Relaxed structures: Fd-3m ZnGa2O4(110) on P-62m SrP(10-10)

1 cell of ZnGa2O4(110) on 1 of SrP(10-10), with [1-10] along [0001]; the film is strained by +2.4% and −3.2% in the plane and +1.0% along its normal. The learned potential PET-MAD placed the film on the substrate, for up to three pairs of terminations. DFT then relaxed up to 6 Å on each side of the interface, with the rest of the substrate held and the rest of the film rigid, and the same atoms of each slab alone.

The interface (28 Ga, 56 O, 24 P, 24 Sr and 14 Zn atoms), relaxed in r2SCAN+rVV10:
146
Lattice="6.0269 0 0 0 8.0547 0 0 0 61.44" pbc="T T F"
Sr 3.014 5.834 6.789
P 1.116 8.027 6.981
P 4.909 8.034 6.98
Sr 0.001 2.644 7.077
P 1.879 4.026 9.105
P 4.147 4.023 9.104
Sr 3.013 1.116 9.182
Sr 6.025 6.464 9.259
Sr 0 2.801 11.323
P 1.154 0 11.524
P 4.873 0 11.524
Sr 3.013 5.479 11.714
Sr 3.013 1.452 13.659
P 1.154 4.027 13.849
P 4.873 4.027 13.849
Sr 0 6.828 14.05
P 1.892 0 16.174
P 4.135 0 16.174
Sr 0 2.453 16.174
Sr 3.013 5.151 16.174
Sr 0 6.828 18.299
P 1.154 4.027 18.5
P 4.873 4.027 18.5
Sr 3.013 1.452 18.689
Sr 3.013 5.479 20.635
P 1.154 0 20.825
P 4.873 0 20.825
Sr 0 2.801 21.025
Sr 3.013 1.123 23.15
P 1.892 4.027 23.15
P 4.135 4.027 23.15
Sr 0 6.481 23.15
Sr 0 2.801 25.275
P 1.154 0 25.475
P 4.873 0 25.475
Sr 3.013 5.479 25.665
Sr 3.013 1.452 27.61
P 1.154 4.027 27.8
P 4.873 4.027 27.8
Sr 6.019 6.806 28.005
Sr 0.006 2.379 30.048
P 1.862 -0.001 30.058
Sr 2.968 5.261 30.147
P 4.139 8.017 30.058
P 0.413 4.589 32.105
Sr 3.033 1.02 32.564
P 5.759 2.669 33.026
Sr 0.079 7.517 32.993
O 2.547 6.757 33.468
Ga 2.262 4.907 33.636
O 2.662 2.969 33.793
O 4.318 0.717 34.957
Ga 1.191 2.579 35.021
Ga 4.178 2.733 34.965
O 1.073 0.655 35.105
O 3.913 4.721 35.112
Zn 2.73 7.653 35.237
O 1.267 4.657 35.259
Zn 5.59 5.321 35.55
O 5.663 2.632 36.338
Ga 5.652 0.659 36.447
O 2.676 2.711 36.402
Ga 2.659 4.632 36.634
O 2.664 6.606 36.822
O 5.661 6.777 36.758
O 4.336 0.605 38.037
Zn 2.653 1.64 38.041
O 0.97 0.606 38.055
Zn 5.681 3.626 38.062
O 1.297 4.739 38.095
O 4.03 4.734 38.079
Ga 1.152 6.721 38.086
Ga 4.163 6.716 38.102
O 2.658 6.631 39.397
O 5.673 6.757 39.398
Ga 5.672 0.654 39.553
Ga 2.659 4.681 39.551
O 5.672 2.604 39.706
O 2.659 2.729 39.706
O 0.993 0.719 41.037
O 4.324 0.718 41.038
Ga 1.152 2.668 41.038
Ga 4.164 2.668 41.037
O 1.311 4.617 41.038
O 4.005 4.616 41.039
Zn 5.671 5.673 41.037
Zn 2.658 7.713 41.038
O 5.671 2.604 42.368
O 2.659 2.73 42.369
Ga 5.672 0.653 42.523
Ga 2.658 4.681 42.524
O 2.659 6.632 42.678
O 5.672 6.757 42.677
O 0.992 0.589 44.01
O 4.324 0.589 44.009
Zn 2.658 1.646 44.008
Zn 5.671 3.686 44.009
O 1.31 4.745 44.01
O 4.007 4.747 44.009
Ga 1.151 6.695 44.008
Ga 4.166 6.696 44.009
O 2.658 6.631 45.34
O 5.673 6.757 45.341
Ga 5.672 0.654 45.496
Ga 2.659 4.681 45.494
O 5.672 2.604 45.649
O 2.659 2.729 45.648
O 0.993 0.719 46.98
O 4.324 0.718 46.981
Ga 1.152 2.668 46.98
Ga 4.164 2.668 46.98
O 1.311 4.617 46.981
O 4.005 4.616 46.981
Zn 5.671 5.673 46.98
Zn 2.658 7.713 46.981
O 5.671 2.604 48.311
O 2.659 2.73 48.312
Ga 5.672 0.653 48.465
Ga 2.658 4.681 48.467
O 2.659 6.632 48.62
O 5.672 6.757 48.62
Zn 2.658 1.552 49.885
O 1.284 4.747 49.928
O 4.033 4.746 49.928
Ga 1.162 6.725 49.943
Ga 4.155 6.725 49.944
O 0.968 0.593 49.954
O 4.349 0.593 49.956
Zn 5.672 3.627 49.965
Ga 2.658 4.687 51.34
O 2.659 6.602 51.289
O 5.672 6.752 51.262
O 2.66 2.755 51.451
Ga 5.673 0.598 51.611
O 5.673 2.62 51.714
Zn 5.673 5.438 52.585
Ga 1.296 2.54 52.808
Ga 4.024 2.541 52.807
O 1.255 4.521 52.85
O 4.064 4.521 52.85
O 1.083 0.727 52.872
O 4.236 0.727 52.872
Zn 2.659 7.638 53.193
O 2.66 2.868 54.208
Ga 2.661 4.741 54.196
O 2.656 6.412 54.655

The strained slab of Fd-3m ZnGa2O4(110) alone (28 Ga, 56 O and 14 Zn atoms), relaxed in r2SCAN+rVV10:
98
Lattice="6.0269 0 0 0 8.0547 0 0 0 34.56" pbc="T T F"
O 2.653 6.409 6.642
O 2.651 2.861 7.077
Ga 2.652 4.736 7.095
Zn 2.651 7.622 8.114
O 1.077 0.717 8.426
O 4.225 0.717 8.426
O 1.253 4.519 8.441
O 4.048 4.519 8.443
Ga 1.289 2.531 8.478
Ga 4.013 2.531 8.479
Zn 5.664 5.426 8.707
O 5.664 2.616 9.57
Ga 5.664 0.591 9.678
O 2.651 2.747 9.836
Ga 2.65 4.679 9.949
O 2.65 6.598 10.001
O 5.663 6.743 10.028
O 0.958 0.588 11.335
O 4.341 0.587 11.335
Zn 5.663 3.626 11.322
Ga 1.153 6.719 11.346
Ga 4.146 6.719 11.346
Zn 2.65 1.55 11.4
O 1.278 4.74 11.361
O 4.021 4.74 11.362
O 2.649 6.626 12.666
O 5.664 6.752 12.667
Ga 5.663 0.649 12.822
Ga 2.65 4.675 12.821
O 5.663 2.599 12.976
O 2.65 2.724 12.975
O 0.985 0.714 14.307
O 4.315 0.713 14.308
Ga 1.143 2.663 14.307
Ga 4.155 2.662 14.306
O 1.302 4.611 14.307
O 3.997 4.611 14.308
Zn 5.663 5.668 14.306
Zn 2.649 7.708 14.307
O 5.662 2.598 15.638
O 2.65 2.724 15.639
Ga 5.663 0.648 15.792
Ga 2.649 4.676 15.794
O 2.65 6.627 15.947
O 5.663 6.751 15.946
O 0.983 0.583 17.279
O 4.315 0.584 17.279
Zn 2.649 1.641 17.278
Zn 5.663 3.681 17.279
O 1.302 4.74 17.279
O 3.998 4.741 17.278
Ga 1.142 6.69 17.278
Ga 4.157 6.69 17.279
O 2.649 6.626 18.609
O 5.664 6.752 18.61
Ga 5.663 0.649 18.765
Ga 2.65 4.675 18.763
O 5.663 2.599 18.918
O 2.65 2.724 18.918
O 0.985 0.714 20.249
Ga 1.143 2.663 20.25
Ga 4.155 2.662 20.249
O 1.302 4.611 20.25
Zn 5.663 5.668 20.249
Zn 2.649 7.708 20.25
O 4.315 0.713 20.25
O 3.997 4.611 20.251
O 5.662 2.598 21.58
O 2.65 2.724 21.581
Ga 5.663 0.648 21.735
Ga 2.649 4.676 21.736
O 2.65 6.627 21.89
O 5.663 6.751 21.889
O 0.959 0.588 23.223
O 4.34 0.588 23.225
Zn 2.65 1.546 23.154
Zn 5.663 3.622 23.235
O 1.275 4.741 23.197
O 4.024 4.74 23.197
Ga 1.153 6.72 23.212
Ga 4.146 6.719 23.213
O 5.663 6.746 24.531
Ga 2.649 4.681 24.609
O 2.65 6.597 24.558
O 2.651 2.75 24.72
Ga 5.664 0.592 24.88
O 5.664 2.614 24.984
Zn 5.664 5.433 25.854
O 1.074 0.721 26.141
O 4.228 0.721 26.141
Ga 1.287 2.535 26.078
Ga 4.015 2.535 26.076
O 1.246 4.516 26.119
O 4.055 4.516 26.119
Zn 2.651 7.633 26.463
O 2.652 2.863 27.477
Ga 2.652 4.736 27.465
O 2.647 6.407 27.924
